Relaxed structures from a DFT study of V on Cu's site at the 1/2⟨110⟩ 60° dislocation in Cu (Fm-3m)

They can include metastable forms and reference structures, such as a clean host or a free molecule. Learned potentials proposed many of the starting structures, and made any amorphous part.

The defect in the dipole's cell (Cu629V, net moment 1.7 μB), relaxed in PBEsol with the first 426 atoms held:
630
Lattice="38.3183 0 -0.6299 1.134 24.7042 0.6525 0 0 7.559" pbc="T T T"
Cu 18.339 0.992 -0.262
Cu 37.302 9.267 -0.253
Cu 22.832 0.849 -0.23
Cu 27.319 0.823 -0.156
Cu 19.851 2.97 -0.183
Cu 34.447 11.239 -0.177
Cu 31.819 0.883 -0.057
Cu 24.316 2.868 -0.147
Cu 28.772 2.868 -0.083
Cu 25.798 4.902 -0.086
Cu 21.376 4.965 -0.121
Cu 16.905 5.121 -0.135
Cu 22.924 6.986 -0.073
Cu 27.272 6.958 -0.053
Cu 31.613 7.018 -0.056
Cu 18.603 7.118 -0.092
Cu 35.933 7.139 -0.117
Cu 33.022 9.123 -0.106
Cu 30.176 11.139 -0.064
Cu 31.607 13.244 -0.091
Cu 33.232 2.956 -0.027
Cu 37.722 3.107 0.033
Cu 30.205 4.933 -0.049
Cu 34.618 5.036 -0.019
Cu 24.434 9.028 -0.037
Cu 28.729 9.04 -0.048
Cu 20.152 9.137 -0.045
Cu 25.911 11.092 -0.016
Cu 21.645 11.161 -0.004
Cu 23.115 13.19 0.03
Cu 27.36 13.18 -0.005
Cu 28.777 15.287 0.007
Cu 30.151 17.4 0.036
Cu 24.568 15.238 0.063
Cu 20.353 15.375 0.083
Cu 25.974 17.339 0.115
Cu 21.868 17.389 0.132
Cu 24.024 19.441 0.17
Cu 28.649 19.459 0.201
Cu 1.882 7.311 0.271
Cu 25.514 21.459 0.269
Cu 22.476 23.546 0.329
Cu 30.078 21.494 0.379
Cu 26.986 23.493 0.387
Cu 31.522 23.528 0.525
Cu 0.779 5.183 0.729
Cu 3.948 3.23 0.837
Cu 20.588 0.906 1.011
Cu 16.083 1.089 0.986
Cu 11.574 1.232 0.953
Cu 8.514 3.272 1.002
Cu 5.376 5.264 1.049
Cu 25.073 0.823 1.06
Cu 22.087 2.905 1.091
Cu 26.544 2.857 1.143
Cu 17.604 3.058 1.067
Cu 13.071 3.241 1.051
Cu 19.151 5.034 1.129
Cu 14.624 5.216 1.125
Cu 9.965 5.306 1.124
Cu 38.073 7.225 1.056
Cu 35.164 9.186 1.094
Cu 33.741 13.292 1.095
Cu 29.57 0.842 1.157
Cu 34.068 0.947 1.237
Cu 31.001 2.902 1.207
Cu 23.59 4.921 1.154
Cu 28.002 4.907 1.194
Cu 32.408 4.977 1.225
Cu 20.756 7.04 1.176
Cu 25.098 6.959 1.198
Cu 29.444 6.98 1.209
Cu 33.777 7.071 1.185
Cu 16.478 7.215 1.163
Cu 8.213 7.37 1.197
Cu 12.332 7.409 1.169
Cu 26.582 9.021 1.222
Cu 22.288 9.067 1.22
Cu 30.876 9.075 1.191
Cu 18.027 9.23 1.212
Cu 13.807 9.441 1.219
Cu 28.043 11.108 1.226
Cu 32.311 11.181 1.15
Cu 29.481 13.21 1.22
Cu 30.89 15.311 1.211
Cu 32.265 17.403 1.168
Cu 35.471 3.026 1.258
Cu 36.843 5.107 1.274
Cu 23.778 11.107 1.253
Cu 19.519 11.247 1.256
Cu 15.279 11.455 1.26
Cu 25.239 13.164 1.277
Cu 20.992 13.262 1.296
Cu 16.753 13.47 1.3
Cu 22.46 15.28 1.336
Cu 26.672 15.254 1.301
Cu 18.243 15.485 1.344
Cu 4.005 7.338 1.35
Cu 23.921 17.324 1.386
Cu 28.05 17.378 1.352
Cu 19.789 17.499 1.393
Cu 15.524 17.684 1.382
Cu 26.353 19.438 1.435
Cu 21.692 19.502 1.432
Cu 17.148 19.687 1.429
Cu 30.935 19.482 1.532
Cu 23.237 21.484 1.509
Cu 18.7 21.659 1.49
Cu 14.21 21.822 1.469
Cu 15.713 23.815 1.548
Cu 27.796 21.473 1.567
Cu 24.729 23.501 1.611
Cu 20.22 23.628 1.573
Cu 32.362 21.517 1.75
Cu 29.252 23.505 1.707
Cu 33.785 23.576 1.852
Cu 1.669 3.186 1.986
Cu 13.827 1.177 2.232
Cu 6.231 3.251 2.2
Cu 3.078 5.236 2.17
Cu 22.832 0.849 2.29
Cu 18.339 0.992 2.257
Cu 19.851 2.97 2.336
Cu 15.343 3.156 2.32
Cu 10.794 3.279 2.294
Cu 37.302 9.267 2.267
Cu 34.447 11.239 2.343
Cu 27.319 0.823 2.363
Cu 24.316 2.868 2.373
Cu 28.772 2.868 2.437
Cu 25.798 4.902 2.434
Cu 21.376 4.965 2.399
Cu 16.905 5.121 2.384
Cu 7.662 5.286 2.365
Cu 12.299 5.29 2.387
Cu 22.924 6.986 2.447
Cu 18.603 7.118 2.427
Cu 35.933 7.139 2.403
Cu 14.389 7.326 2.424
Cu 10.282 7.41 2.438
Cu 33.022 9.123 2.414
Cu 31.607 13.244 2.429
Cu 33.018 15.344 2.383
Cu 31.819 0.883 2.463
Cu 33.232 2.956 2.492
Cu 30.205 4.933 2.47
Cu 34.618 5.036 2.501
Cu 27.272 6.958 2.466
Cu 31.613 7.018 2.463
Cu 6.117 7.343 2.503
Cu 24.434 9.028 2.483
Cu 28.729 9.04 2.472
Cu 20.152 9.137 2.475
Cu 15.915 9.339 2.473
Cu 11.7 9.499 2.49
Cu 25.911 11.092 2.504
Cu 30.176 11.139 2.456
Cu 21.645 11.161 2.515
Cu 17.398 11.351 2.517
Cu 13.156 11.537 2.525
Cu 23.115 13.19 2.549
Cu 27.36 13.18 2.514
Cu 28.777 15.287 2.526
Cu 37.722 3.107 2.552
Cu 18.872 13.364 2.558
Cu 14.627 13.561 2.56
Cu 24.568 15.238 2.583
Cu 20.353 15.375 2.603
Cu 16.121 15.583 2.602
Cu 25.974 17.339 2.635
Cu 30.151 17.4 2.555
Cu 21.868 17.389 2.652
Cu 17.672 17.601 2.65
Cu 24.025 19.441 2.689
Cu 28.649 19.459 2.72
Cu 19.401 19.596 2.692
Cu 14.919 19.76 2.68
Cu 16.449 21.751 2.742
Cu 1.882 7.311 2.79
Cu 25.514 21.459 2.788
Cu 20.964 21.561 2.758
Cu 22.476 23.546 2.849
Cu 17.964 23.725 2.821
Cu 13.468 23.881 2.791
Cu 30.078 21.494 2.898
Cu 26.986 23.493 2.907
Cu 31.522 23.528 3.045
Cu 0.779 5.183 3.249
Cu 3.948 3.23 3.357
Cu 20.588 0.906 3.531
Cu 16.083 1.089 3.505
Cu 11.574 1.232 3.472
Cu 8.514 3.272 3.521
Cu 25.073 0.823 3.579
Cu 22.087 2.905 3.61
Cu 17.604 3.058 3.587
Cu 13.071 3.241 3.571
Cu 19.151 5.034 3.649
Cu 14.624 5.216 3.644
Cu 5.376 5.264 3.569
Cu 9.965 5.306 3.644
Cu 38.073 7.225 3.576
Cu 35.164 9.186 3.614
Cu 33.741 13.292 3.615
Cu 29.57 0.842 3.676
Cu 26.544 2.857 3.662
Cu 31.001 2.902 3.727
Cu 23.59 4.921 3.674
Cu 28.002 4.907 3.713
Cu 32.408 4.977 3.744
Cu 20.756 7.04 3.696
Cu 25.098 6.959 3.718
Cu 29.444 6.98 3.729
Cu 33.777 7.071 3.705
Cu 16.478 7.215 3.683
Cu 8.213 7.37 3.717
Cu 12.332 7.409 3.689
Cu 26.582 9.021 3.741
Cu 22.288 9.067 3.739
Cu 30.876 9.075 3.711
Cu 18.027 9.23 3.732
Cu 13.807 9.441 3.739
Cu 28.043 11.108 3.746
Cu 32.311 11.181 3.669
Cu 29.481 13.21 3.74
Cu 30.89 15.311 3.731
Cu 32.265 17.403 3.688
Cu 34.068 0.947 3.757
Cu 35.471 3.026 3.777
Cu 36.843 5.107 3.793
Cu 23.778 11.107 3.772
Cu 19.519 11.247 3.776
Cu 15.279 11.455 3.779
Cu 25.239 13.164 3.796
Cu 20.992 13.262 3.816
Cu 16.753 13.47 3.819
Cu 26.672 15.254 3.821
Cu 4.005 7.338 3.87
Cu 22.46 15.28 3.855
Cu 18.243 15.485 3.864
Cu 23.921 17.324 3.905
Cu 28.05 17.378 3.872
Cu 19.789 17.499 3.913
Cu 15.524 17.684 3.902
Cu 17.148 19.687 3.948
Cu 26.353 19.438 3.955
Cu 21.692 19.502 3.951
Cu 23.237 21.484 4.028
Cu 18.7 21.659 4.01
Cu 14.21 21.822 3.989
Cu 30.935 19.482 4.052
Cu 27.796 21.473 4.087
Cu 24.729 23.501 4.13
Cu 20.22 23.628 4.093
Cu 15.713 23.815 4.068
Cu 29.252 23.505 4.226
Cu 32.362 21.517 4.27
Cu 33.785 23.576 4.372
Cu 1.669 3.186 4.505
Cu 6.231 3.251 4.719
Cu 3.078 5.236 4.69
Cu 22.832 0.849 4.81
Cu 18.339 0.992 4.777
Cu 13.827 1.177 4.751
Cu 15.343 3.156 4.84
Cu 10.794 3.279 4.814
Cu 37.302 9.267 4.786
Cu 27.319 0.823 4.883
Cu 24.316 2.868 4.892
Cu 19.851 2.97 4.856
Cu 21.376 4.965 4.919
Cu 16.905 5.121 4.904
Cu 7.662 5.286 4.885
Cu 12.299 5.29 4.907
Cu 18.603 7.118 4.947
Cu 35.933 7.139 4.922
Cu 14.389 7.326 4.943
Cu 33.022 9.123 4.934
Cu 34.447 11.239 4.862
Cu 31.607 13.244 4.948
Cu 33.018 15.344 4.902
Cu 31.819 0.883 4.982
Cu 28.772 2.868 4.956
Cu 33.232 2.956 5.012
Cu 25.798 4.902 4.953
Cu 30.205 4.933 4.99
Cu 34.618 5.036 5.02
Cu 22.924 6.986 4.966
Cu 27.272 6.958 4.986
Cu 31.613 7.018 4.983
Cu 6.117 7.343 5.022
Cu 10.282 7.41 4.958
Cu 24.434 9.028 5.003
Cu 28.729 9.04 4.992
Cu 20.152 9.137 4.994
Cu 15.915 9.339 4.992
Cu 11.7 9.499 5.01
Cu 25.911 11.092 5.023
Cu 30.176 11.139 4.975
Cu 21.645 11.161 5.035
Cu 17.398 11.351 5.037
Cu 13.156 11.537 5.045
Cu 27.36 13.18 5.034
Cu 28.777 15.287 5.046
Cu 37.722 3.107 5.072
Cu 23.115 13.19 5.069
Cu 18.872 13.364 5.078
Cu 14.627 13.561 5.08
Cu 24.568 15.238 5.102
Cu 20.353 15.375 5.122
Cu 16.121 15.583 5.122
Cu 30.151 17.4 5.075
Cu 25.974 17.339 5.155
Cu 21.868 17.389 5.172
Cu 17.672 17.601 5.17
Cu 24.024 19.441 5.209
Cu 28.649 19.459 5.24
Cu 19.401 19.596 5.211
Cu 14.919 19.76 5.199
Cu 1.882 7.311 5.31
Cu 25.514 21.459 5.308
Cu 20.964 21.561 5.278
Cu 16.449 21.751 5.262
Cu 17.964 23.725 5.341
Cu 13.468 23.881 5.311
Cu 30.078 21.494 5.418
Cu 22.476 23.546 5.368
Cu 26.986 23.493 5.427
Cu 31.522 23.528 5.564
Cu 0.779 5.183 5.768
Cu 3.948 3.23 5.877
Cu 16.083 1.089 6.025
Cu 11.574 1.232 5.992
Cu 8.514 3.272 6.041
Cu 25.073 0.823 6.099
Cu 20.588 0.906 6.05
Cu 22.087 2.905 6.13
Cu 17.604 3.058 6.107
Cu 13.071 3.241 6.09
Cu 5.376 5.264 6.088
Cu 38.073 7.225 6.096
Cu 35.164 9.186 6.133
Cu 33.741 13.292 6.134
Cu 29.57 0.842 6.196
Cu 26.544 2.857 6.182
Cu 31.001 2.902 6.247
Cu 23.59 4.921 6.194
Cu 28.002 4.907 6.233
Cu 19.151 5.034 6.168
Cu 14.624 5.216 6.164
Cu 9.965 5.306 6.164
Cu 20.756 7.04 6.215
Cu 25.098 6.959 6.237
Cu 29.444 6.98 6.249
Cu 33.777 7.071 6.224
Cu 16.478 7.215 6.202
Cu 8.213 7.37 6.236
Cu 12.332 7.409 6.209
Cu 30.876 9.075 6.231
Cu 32.311 11.181 6.189
Cu 32.265 17.403 6.207
Cu 34.068 0.947 6.277
Cu 35.471 3.026 6.297
Cu 32.408 4.977 6.264
Cu 36.843 5.107 6.313
Cu 26.582 9.021 6.261
Cu 22.288 9.067 6.259
Cu 18.027 9.23 6.251
Cu 13.807 9.441 6.258
Cu 23.778 11.107 6.292
Cu 28.043 11.108 6.265
Cu 19.519 11.247 6.296
Cu 15.279 11.455 6.299
Cu 25.239 13.164 6.316
Cu 29.481 13.21 6.259
Cu 20.992 13.262 6.335
Cu 16.753 13.47 6.339
Cu 26.672 15.254 6.34
Cu 30.89 15.311 6.251
Cu 4.005 7.338 6.389
Cu 22.46 15.28 6.375
Cu 18.243 15.485 6.384
Cu 23.921 17.324 6.425
Cu 28.05 17.378 6.392
Cu 19.789 17.499 6.433
Cu 15.524 17.684 6.422
Cu 26.353 19.438 6.475
Cu 21.692 19.502 6.471
Cu 17.148 19.687 6.468
Cu 23.237 21.484 6.548
Cu 18.7 21.659 6.53
Cu 14.21 21.822 6.509
Cu 30.935 19.482 6.572
Cu 27.796 21.473 6.606
Cu 24.729 23.501 6.65
Cu 20.22 23.628 6.614
Cu 15.713 23.815 6.588
Cu 29.252 23.505 6.746
Cu 32.362 21.517 6.789
Cu 33.785 23.576 6.892
Cu 1.669 3.186 7.025
Cu 6.231 3.251 7.239
Cu 3.078 5.236 7.209
Cu 13.827 1.177 7.271
Cu 10.794 3.279 7.334
Cu 15.343 3.156 7.359
Cu 7.662 5.286 7.405
Cu 12.299 5.29 7.426
Cu 33.018 15.344 7.422
Cu 6.117 7.343 7.542
Cu 14.389 7.326 7.463
Cu 10.282 7.41 7.478
Cu 15.915 9.339 7.512
Cu 11.7 9.499 7.53
Cu 17.398 11.351 7.556
Cu 13.156 11.537 7.565
Cu 18.872 13.364 7.599
Cu 14.627 13.561 7.599
Cu 16.121 15.583 7.641
Cu 17.672 17.601 7.689
Cu 19.401 19.596 7.732
Cu 14.919 19.76 7.72
Cu 20.964 21.561 7.798
Cu 16.449 21.751 7.781
Cu 13.468 23.881 7.83
Cu 17.964 23.725 7.86
Cu 36.32 1.028 0.006
Cu 33.238 19.515 0.436
Cu 34.638 21.572 0.59
Cu 36.043 23.65 0.636
Cu 2.518 1.181 0.719
Cu 37.771 19.652 0.665
Cu 39.145 21.734 0.676
Cu 36.517 17.537 0.843
Cu 7.053 1.238 0.867
Cu 38.01 13.446 0.907
Cu 36.582 11.315 0.997
Cu 35.153 15.407 1.003
Cu 9.596 9.493 1.25
Cu 5.38 9.432 1.329
Cu 6.791 11.534 1.327
Cu 11.032 11.575 1.277
Cu 8.231 13.637 1.326
Cu 12.496 13.624 1.303
Cu 5.41 15.656 1.349
Cu 9.698 15.72 1.335
Cu 13.988 15.658 1.338
Cu 6.86 17.767 1.339
Cu 3.875 19.791 1.326
Cu 2.232 23.812 1.326
Cu 2.534 11.461 1.441
Cu 3.965 13.564 1.393
Cu 1.106 15.569 1.445
Cu 2.482 17.685 1.354
Cu 11.189 17.778 1.361
Cu 8.295 19.839 1.368
Cu 12.705 19.812 1.406
Cu 5.295 21.853 1.357
Cu 9.754 21.883 1.421
Cu 6.731 23.905 1.413
Cu 1.12 9.351 1.523
Cu 11.227 23.913 1.505
Cu 0.259 1.109 1.93
Cu 35.525 19.576 1.856
Cu 36.898 21.653 1.904
Cu 38.297 23.735 1.926
Cu 38.657 17.619 2.029
Cu 4.785 1.219 2.053
Cu 9.321 1.251 2.181
Cu 38.713 11.391 2.162
Cu 37.286 15.492 2.156
Cu 34.39 17.446 2.241
Cu 35.876 13.362 2.262
Cu 36.32 1.027 2.526
Cu 7.491 9.46 2.54
Cu 4.666 11.499 2.633
Cu 8.912 11.564 2.556
Cu 6.1 13.601 2.611
Cu 10.362 13.649 2.57
Cu 3.246 15.616 2.65
Cu 7.548 15.707 2.602
Cu 11.846 15.705 2.594
V 4.67 17.731 2.609
Cu 13.359 17.744 2.632
Cu 9.02 17.786 2.612
Cu 1.673 19.721 2.58
Cu 6.098 19.831 2.611
Cu 10.499 19.838 2.648
Cu 3.063 21.806 2.59
Cu 7.535 21.89 2.649
Cu 4.482 23.875 2.624
Cu 3.256 9.405 2.669
Cu 1.822 13.507 2.716
Cu 11.981 21.867 2.71
Cu 8.989 23.926 2.725
Cu 33.237 19.514 2.956
Cu 34.637 21.571 3.11
Cu 2.518 1.181 3.239
Cu 37.77 19.652 3.183
Cu 39.145 21.735 3.194
Cu 36.043 23.65 3.155
Cu 7.054 1.239 3.387
Cu 38.011 13.447 3.427
Cu 36.517 17.537 3.361
Cu 36.583 11.314 3.517
Cu 35.153 15.407 3.523
Cu 5.38 9.432 3.85
Cu 9.596 9.492 3.769
Cu 6.791 11.534 3.846
Cu 11.032 11.575 3.796
Cu 8.231 13.637 3.844
Cu 12.496 13.624 3.822
Cu 2.233 23.812 3.846
Cu 3.964 13.564 3.914
Cu 5.407 15.656 3.887
Cu 9.698 15.72 3.853
Cu 13.988 15.658 3.858
Cu 2.486 17.684 3.892
Cu 6.861 17.766 3.878
Cu 11.189 17.778 3.881
Cu 3.874 19.791 3.863
Cu 8.295 19.839 3.889
Cu 12.705 19.812 3.926
Cu 5.296 21.854 3.876
Cu 9.753 21.884 3.942
Cu 6.733 23.905 3.934
Cu 1.12 9.351 4.044
Cu 2.534 11.46 3.962
Cu 1.106 15.569 3.965
Cu 11.227 23.914 4.025
Cu 0.258 1.113 4.447
Cu 35.526 19.575 4.376
Cu 36.897 21.654 4.423
Cu 38.298 23.735 4.446
Cu 4.785 1.219 4.572
Cu 38.649 17.62 4.556
Cu 9.317 1.247 4.701
Cu 38.717 11.397 4.681
Cu 37.289 15.493 4.675
Cu 35.877 13.362 4.781
Cu 34.385 17.446 4.757
Cu 36.32 1.028 5.046
Cu 7.492 9.457 5.058
Cu 8.912 11.565 5.075
Cu 6.103 13.592 5.137
Cu 10.364 13.647 5.089
Cu 7.554 15.702 5.122
Cu 11.845 15.705 5.114
Cu 4.67 17.732 5.136
Cu 13.364 17.744 5.149
Cu 9.029 17.784 5.139
Cu 1.667 19.724 5.101
Cu 6.083 19.812 5.129
Cu 3.058 21.813 5.116
Cu 4.482 23.871 5.143
Cu 3.256 9.405 5.189
Cu 4.666 11.502 5.154
Cu 1.829 13.52 5.235
Cu 3.256 15.633 5.169
Cu 10.496 19.837 5.168
Cu 7.522 21.873 5.169
Cu 11.98 21.867 5.23
Cu 8.981 23.918 5.245
Cu 33.239 19.514 5.476
Cu 34.636 21.572 5.629
Cu 37.768 19.653 5.703
Cu 39.143 21.736 5.715
Cu 36.042 23.651 5.675
Cu 2.519 1.178 5.758
Cu 7.054 1.239 5.907
Cu 38.011 13.445 5.947
Cu 36.503 17.538 5.881
Cu 36.582 11.313 6.037
Cu 35.155 15.407 6.043
Cu 9.595 9.492 6.289
Cu 11.033 11.573 6.316
Cu 12.497 13.623 6.342
Cu 5.38 9.433 6.369
Cu 6.796 11.521 6.366
Cu 3.966 13.572 6.433
Cu 8.233 13.636 6.364
Cu 5.406 15.669 6.397
Cu 9.699 15.719 6.373
Cu 13.988 15.659 6.377
Cu 2.496 17.687 6.402
Cu 6.846 17.764 6.388
Cu 11.203 17.778 6.4
Cu 3.876 19.779 6.374
Cu 8.288 19.834 6.408
Cu 12.704 19.812 6.446
Cu 5.293 21.848 6.396
Cu 2.226 23.824 6.365
Cu 2.533 11.462 6.481
Cu 1.111 15.573 6.484
Cu 9.752 21.883 6.462
Cu 6.732 23.904 6.453
Cu 11.226 23.913 6.545
Cu 1.119 9.351 6.563
Cu 35.526 19.576 6.896
Cu 36.897 21.655 6.943
Cu 0.258 1.113 6.971
Cu 38.298 23.735 6.966
Cu 4.784 1.219 7.092
Cu 38.645 17.62 7.061
Cu 9.318 1.248 7.22
Cu 38.717 11.397 7.201
Cu 37.289 15.493 7.195
Cu 35.876 13.362 7.301
Cu 34.387 17.447 7.283
Cu 7.492 9.456 7.582
Cu 8.912 11.565 7.595
Cu 6.104 13.593 7.644
Cu 10.364 13.647 7.609
Cu 7.555 15.702 7.639
Cu 11.845 15.705 7.633
Cu 4.668 17.73 7.643
Cu 9.029 17.784 7.643
Cu 1.666 19.724 7.617
Cu 3.058 21.813 7.621
Cu 3.255 9.405 7.708
Cu 4.666 11.503 7.672
Cu 3.256 15.634 7.691
Cu 13.364 17.744 7.673
Cu 6.082 19.811 7.651
Cu 10.496 19.837 7.687
Cu 7.522 21.874 7.688
Cu 11.981 21.866 7.75
Cu 4.482 23.871 7.663
Cu 1.829 13.52 7.754
Cu 8.981 23.918 7.764

The defect in the perfect supercell (Cu242V, net moment 1.8 μB), relaxed in PBEsol with the first 39 atoms held:
243
Lattice="19.6389 0 1.2598 10.9105 18.5157 1.2598 0 0 7.559" pbc="T T T"
Cu 6.546 6.172 1.26
Cu 8.001 8.229 1.26
Cu 7.274 4.115 2.52
Cu 8.728 6.172 2.52
Cu 5.819 8.229 2.52
Cu 10.183 8.229 2.52
Cu 16.002 10.287 2.52
Cu 20.366 10.287 2.52
Cu 17.457 12.344 2.52
Cu 18.912 14.401 2.52
Cu 6.546 6.172 3.78
Cu 8.001 8.229 3.78
Cu 18.184 10.287 3.78
Cu 22.548 10.287 3.78
Cu 19.639 12.344 3.78
Cu 7.274 4.115 5.039
Cu 8.728 6.172 5.039
Cu 5.819 8.229 5.039
Cu 10.183 8.229 5.039
Cu 16.002 10.287 5.039
Cu 20.366 10.287 5.039
Cu 17.457 12.344 5.039
Cu 18.912 14.401 5.039
Cu 6.546 6.172 6.299
Cu 8.001 8.229 6.299
Cu 18.184 10.287 6.299
Cu 22.548 10.287 6.299
Cu 19.639 12.344 6.299
Cu 7.274 4.115 7.559
Cu 8.728 6.172 7.559
Cu 5.819 8.229 7.559
Cu 10.183 8.229 7.559
Cu 16.002 10.287 7.559
Cu 20.366 10.287 7.559
Cu 17.457 12.344 7.559
Cu 18.912 14.401 7.559
Cu 18.184 10.287 8.819
Cu 22.548 10.287 8.819
Cu 19.639 12.344 8.819
Cu 0.018 0 0.01
Cu 2.198 0 1.267
Cu 6.55 0 1.256
Cu 10.909 0.001 1.26
Cu 15.256 -0.001 1.269
Cu 3.641 2.058 1.259
Cu 8.002 2.058 1.261
Cu 12.364 2.057 1.259
Cu 16.724 2.076 1.27
Cu 5.093 4.114 1.26
Cu 9.456 4.114 1.259
Cu 13.819 4.115 1.259
Cu 10.91 6.172 1.26
Cu 15.273 6.174 1.26
Cu 12.365 8.229 1.259
Cu 9.456 10.284 1.26
Cu 13.82 10.288 1.259
Cu 10.912 12.343 1.261
Cu 12.366 14.402 1.261
Cu 4.381 0 2.52
Cu 8.724 0.001 2.518
Cu 13.076 0.001 2.527
Cu 17.459 0 2.527
Cu 1.457 2.055 2.519
Cu 5.819 2.057 2.52
Cu 10.183 2.057 2.52
Cu 14.542 2.06 2.52
Cu 18.91 2.055 2.519
Cu 2.91 4.114 2.519
Cu 11.636 4.114 2.519
Cu 15.996 4.129 2.527
Cu 20.365 4.113 2.52
Cu 4.364 6.172 2.519
Cu 13.091 6.172 2.52
Cu 17.456 6.176 2.52
Cu 21.821 6.172 2.52
Cu 14.546 8.233 2.518
Cu 18.912 8.23 2.519
Cu 23.276 8.23 2.52
Cu 7.274 10.286 2.52
Cu 11.639 10.283 2.518
Cu 24.731 10.286 2.521
Cu 8.729 12.341 2.521
Cu 13.094 12.344 2.52
Cu 21.821 12.346 2.52
Cu 26.185 12.342 2.521
Cu 10.19 14.387 2.529
Cu 14.549 14.402 2.521
Cu 23.274 14.403 2.521
Cu 27.639 14.394 2.522
Cu 29.098 16.439 2.532
Cu 11.644 16.456 2.522
Cu 16.003 16.459 2.522
Cu 20.364 16.459 2.521
Cu 24.726 16.458 2.521
Cu 2.199 0 3.773
Cu 6.551 0 3.782
Cu 10.894 0 3.78
Cu 15.268 0.003 3.779
Cu 3.638 2.058 3.78
Cu 8.002 2.057 3.779
Cu 12.364 2.058 3.779
Cu 16.724 2.062 3.78
Cu 5.093 4.114 3.779
Cu 9.454 4.115 3.779
Cu 13.817 4.116 3.779
Cu 18.182 4.115 3.78
Cu 10.909 6.171 3.78
Cu 15.269 6.186 3.779
Cu 19.64 6.173 3.78
Cu 12.365 8.229 3.779
Cu 16.729 8.232 3.78
Cu 21.094 8.23 3.78
Cu 9.456 10.285 3.78
Cu 13.82 10.287 3.78
Cu 10.916 12.331 3.78
Cu 15.276 12.345 3.78
Cu 24.004 12.346 3.78
Cu 12.368 14.4 3.781
Cu 16.731 14.401 3.78
Cu 21.092 14.403 3.78
Cu 25.459 14.405 3.781
Cu 13.822 16.459 3.78
Cu 18.184 16.459 3.781
Cu 22.547 16.459 3.78
Cu 26.914 16.462 3.782
Cu 10.917 18.513 3.781
Cu 0.019 0.002 5.031
Cu 4.367 0 5.039
Cu 8.725 0 5.043
Cu 13.077 0 5.033
Cu 17.455 0 5.034
Cu 1.46 2.059 5.039
Cu 5.822 2.057 5.039
Cu 10.182 2.057 5.038
Cu 14.542 2.06 5.038
Cu 18.911 2.054 5.038
Cu 2.912 4.114 5.039
Cu 11.637 4.114 5.039
Cu 15.996 4.129 5.031
Cu 20.365 4.112 5.039
Cu 4.364 6.171 5.039
Cu 13.091 6.172 5.039
Cu 17.456 6.175 5.039
Cu 21.82 6.17 5.039
Cu 14.546 8.233 5.041
Cu 18.911 8.23 5.04
Cu 23.275 8.228 5.039
Cu 7.273 10.286 5.04
Cu 11.639 10.283 5.042
Cu 24.729 10.285 5.039
Cu 8.73 12.341 5.04
Cu 13.094 12.344 5.04
Cu 21.821 12.345 5.04
Cu 26.185 12.343 5.04
Cu 10.189 14.387 5.033
Cu 14.55 14.402 5.04
Cu 23.275 14.402 5.04
Cu 27.643 14.401 5.04
Cu 11.644 16.456 5.04
Cu 16.002 16.459 5.04
Cu 20.366 16.459 5.04
Cu 24.729 16.461 5.041
Cu 29.1 16.455 5.041
Cu 2.188 0.001 6.3
Cu 6.545 0 6.301
Cu 10.909 0.001 6.299
Cu 15.258 0.001 6.29
Cu 3.642 2.058 6.299
Cu 8.002 2.057 6.299
Cu 12.363 2.057 6.299
Cu 16.727 2.078 6.288
Cu 5.093 4.114 6.3
Cu 9.456 4.114 6.298
Cu 13.819 4.115 6.299
Cu 18.185 4.122 6.298
Cu 10.91 6.171 6.299
Cu 15.274 6.173 6.299
Cu 19.64 6.174 6.298
Cu 12.365 8.228 6.3
Cu 16.729 8.232 6.3
Cu 21.094 8.23 6.298
Cu 9.456 10.284 6.299
Cu 13.82 10.288 6.3
Cu 10.912 12.342 6.3
Cu 15.275 12.345 6.3
Cu 24.003 12.345 6.3
Cu 12.367 14.402 6.301
Cu 16.73 14.402 6.3
Cu 21.093 14.402 6.3
Cu 25.459 14.404 6.3
Cu 13.822 16.459 6.301
Cu 18.184 16.459 6.298
Cu 22.544 16.459 6.301
Cu 26.915 16.462 6.301
Cu 4.366 0 7.56
Cu 8.73 0 7.558
Cu 13.087 -0.001 7.559
V 17.457 0.001 7.56
Cu 1.461 2.059 7.56
Cu 5.824 2.057 7.559
Cu 10.182 2.058 7.559
Cu 14.549 2.057 7.558
Cu 18.922 2.076 7.56
Cu 2.91 4.115 7.559
Cu 11.638 4.114 7.559
Cu 16.001 4.121 7.559
Cu 20.377 4.128 7.558
Cu 4.365 6.172 7.559
Cu 13.091 6.172 7.559
Cu 17.457 6.178 7.559
Cu 21.827 6.18 7.559
Cu 14.547 8.23 7.559
Cu 18.912 8.231 7.559
Cu 23.279 8.234 7.559
Cu 7.274 10.285 7.559
Cu 11.638 10.287 7.559
Cu 24.733 10.289 7.559
Cu 8.728 12.338 7.559
Cu 13.094 12.344 7.56
Cu 21.821 12.346 7.559
Cu 26.187 12.344 7.559
Cu 10.185 14.395 7.56
Cu 14.548 14.402 7.56
Cu 23.276 14.402 7.559
Cu 27.64 14.396 7.559
Cu 29.1 16.441 7.55
Cu 11.637 16.46 7.561
Cu 16.004 16.459 7.559
Cu 20.362 16.459 7.56
Cu 24.725 16.457 7.559
Cu 18.185 4.121 8.819
Cu 19.638 6.173 8.819
Cu 16.729 8.232 8.819
Cu 21.093 8.229 8.819
Cu 15.275 12.345 8.819
Cu 23.998 12.338 8.819
Cu 16.729 14.402 8.82
Cu 21.093 14.402 8.819
Cu 25.448 14.389 8.82
Cu 26.903 16.441 8.819
Cu 13.822 16.459 8.82
Cu 18.183 16.459 8.82
Cu 22.544 16.459 8.819
